Relaxed surfaces of Zn2SeS (P-4m2)

Miller indices refer to the conventional cell with roughly a = 3.9 Å, c = 5.5 Å. A slab's termination, or an adsorbate's site, needn't be the most stable one. Unless it was free, the lattice is the bulk crystal's, which may come from another functional.

A (112) slab (7 S, 7 Se and 14 Zn atoms), relaxed in PBEsol:
28
Lattice="5.4936 0 0 0 7.77 0 0 0 25.6982" pbc="T T F"
Se 0.055 3.931 6.791
S 0.016 7.723 6.953
Zn 4.519 1.909 7.463
Zn 4.38 5.857 7.525
Zn 1.252 3.944 8.899
Zn 1.318 7.709 8.852
Se 2.668 1.958 8.962
S 2.665 5.81 9.009
Se 5.445 0.009 10.898
S 5.434 3.879 10.873
Zn 4.07 5.778 10.891
Zn 4.041 1.994 10.969
S 2.674 1.944 12.849
Zn 1.294 3.83 12.78
Se 2.667 5.829 12.849
Zn 1.294 0.059 12.918
Zn 4.041 1.895 14.729
S 5.434 0.01 14.825
Se 5.445 3.88 14.8
Zn 4.07 5.881 14.807
Se 2.668 1.931 16.736
S 2.665 5.849 16.689
Zn 1.318 3.95 16.846
Zn 1.252 7.715 16.799
Zn 4.519 1.98 18.235
Zn 4.38 5.802 18.173
S 0.016 3.936 18.745
Se 0.055 7.728 18.907

A (100) slab (4 S, 4 Se and 8 Zn atoms), relaxed in PBEsol with the first 8 atoms held:
16
Lattice="3.8846 0 0 0 5.4948 0 0 0 27.5361" pbc="T T F"
S 1.942 2.747 10.855
Zn 0 4.048 10.855
Se 0 0 12.797
Zn 1.942 1.447 12.797
S 1.942 2.747 14.739
Zn 0 4.048 14.739
Se 0 0 16.681
Zn 1.942 1.447 16.681
S 1.942 2.652 6.889
Zn 0 3.689 7.378
Se 0 0.018 8.909
Zn 1.942 1.471 8.871
S 1.942 2.792 18.582
Zn 0 4.113 18.727
Zn 1.942 1.051 20.037
Se 0 5.413 20.77
